Relaxed surfaces of Ba2Ta2O7 (Immm)

Miller indices refer to the conventional cell with roughly a = 4.0 Å, b = 8.0 Å, c = 20.6 Å. A slab's termination, or an adsorbate's site, needn't be the most stable one. Unless it was free, the lattice is the bulk crystal's, which may come from another functional.

A (001) slab (4 Ba, 14 O and 4 Ta atoms), relaxed in r2SCAN:
22
Lattice="4.0192 0 0 0 7.9402 0 0 0 25.2809" pbc="T T F"
Ba 2.01 0 8.394
O 0 1.694 8.643
O 0 6.247 8.643
Ta 0 2.011 10.459
Ta 0 5.93 10.459
O 2.01 1.932 10.608
O 0 3.97 10.58
O 2.01 6.008 10.608
O 0 0 10.735
Ba 2.01 0 12.64
O 0 2.044 12.64
Ba 2.01 3.97 12.64
O 0 5.896 12.64
O 0 0 14.546
O 2.01 1.932 14.673
O 0 3.97 14.701
O 2.01 6.008 14.673
Ta 0 2.011 14.822
Ta 0 5.93 14.822
O 0 1.694 16.638
O 0 6.247 16.638
Ba 2.01 0 16.887

A (100) slab (24 Ba, 84 O and 24 Ta atoms), relaxed in r2SCAN:
132
Lattice="7.9402 0 0 0 20.5623 0 0 0 25.8481" pbc="T T F"
O 2.039 3.758 7.608
O 5.901 3.758 7.608
O 2.039 16.804 7.608
O 5.901 16.804 7.608
Ba 3.97 5.492 7.736
Ba 0 10.281 7.734
Ba 3.97 10.281 7.73
Ba 3.97 15.07 7.736
O 1.906 0 7.775
O 6.034 0 7.775
O 2.039 8.393 7.769
O 5.901 8.393 7.769
O 2.039 12.17 7.769
O 5.901 12.17 7.769
O 3.97 1.805 7.984
O 3.97 18.758 7.984
O 0 1.977 8.078
Ta 2.001 1.988 8.131
Ta 5.94 1.988 8.131
O 0 18.585 8.078
Ta 2.001 18.575 8.131
Ta 5.94 18.575 8.131
Ta 1.994 8.103 9.603
Ta 5.946 8.103 9.603
Ta 1.994 12.459 9.603
Ta 5.946 12.459 9.603
Ba 0 4.658 9.66
O 2.247 6.241 9.658
O 5.694 6.241 9.658
O 2.247 14.321 9.658
O 5.694 14.321 9.658
Ba 0 15.905 9.66
O 0 8.132 9.76
O 3.97 8.43 9.775
O 1.871 10.281 9.8
O 6.069 10.281 9.8
O 3.97 12.132 9.775
O 0 12.43 9.76
O 1.991 1.983 9.996
O 5.95 1.983 9.996
O 1.991 18.579 9.996
O 5.95 18.579 9.996
Ba 0 0 10.096
Ba 3.97 0 10.142
Ba 0 10.281 11.717
Ba 3.97 10.281 11.729
Ba 3.97 5.564 11.819
O 2.031 8.205 11.807
O 5.91 8.205 11.807
O 2.031 12.357 11.807
O 5.91 12.357 11.807
Ba 3.97 14.999 11.819
O 1.705 4.006 11.922
O 6.235 4.006 11.922
O 1.705 16.556 11.922
O 6.235 16.556 11.922
O 2.078 0 12.028
O 5.863 0 12.028
O 0 1.86 12.017
O 3.97 2.174 12.027
O 3.97 18.388 12.027
O 0 18.702 12.017
Ta 1.973 2.191 12.153
Ta 5.967 2.191 12.153
Ta 1.973 18.371 12.153
Ta 5.967 18.371 12.153
Ta 1.997 8.09 13.695
Ta 5.943 8.09 13.695
Ta 1.997 12.472 13.695
Ta 5.943 12.472 13.695
O 0 8.107 13.821
O 3.97 8.421 13.832
O 1.893 10.281 13.82
O 6.048 10.281 13.82
O 3.97 12.141 13.832
O 0 12.455 13.821
O 2.265 6.275 13.926
O 5.676 6.275 13.926
O 2.265 14.287 13.926
O 5.676 14.287 13.926
O 1.939 2.076 14.041
O 6.001 2.076 14.041
Ba 0 4.717 14.029
Ba 0 15.845 14.029
O 1.939 18.486 14.041
O 6.001 18.486 14.041
Ba 0 0 14.119
Ba 3.97 0 14.131
Ba 0 10.281 15.706
Ba 3.97 10.281 15.752
O 1.98 8.298 15.853
O 5.961 8.298 15.853
O 1.98 12.264 15.853
O 5.961 12.264 15.853
O 2.099 0 16.048
O 5.842 0 16.048
O 0 1.851 16.073
O 3.97 2.149 16.088
O 3.97 18.413 16.088
O 0 18.711 16.073
Ta 1.976 2.178 16.246
Ta 5.964 2.178 16.246
O 1.724 4.04 16.19
O 6.217 4.04 16.19
Ba 3.97 5.623 16.188
Ba 3.97 14.939 16.188
O 1.724 16.522 16.19
O 6.217 16.522 16.19
Ta 1.976 18.384 16.246
Ta 5.964 18.384 16.246
Ta 1.97 8.294 17.717
Ta 5.971 8.294 17.717
Ta 1.97 12.269 17.717
Ta 5.971 12.269 17.717
O 3.97 8.304 17.77
O 3.97 12.258 17.77
O 0 8.477 17.865
O 0 12.086 17.865
Ba 0 0 18.118
Ba 3.97 0 18.114
O 1.931 1.889 18.079
O 6.009 1.889 18.079
Ba 0 4.789 18.112
O 2.064 10.281 18.073
O 5.876 10.281 18.073
Ba 0 15.774 18.112
O 1.931 18.674 18.079
O 6.009 18.674 18.079
O 1.931 6.523 18.24
O 6.009 6.523 18.24
O 1.931 14.039 18.24
O 6.009 14.039 18.24
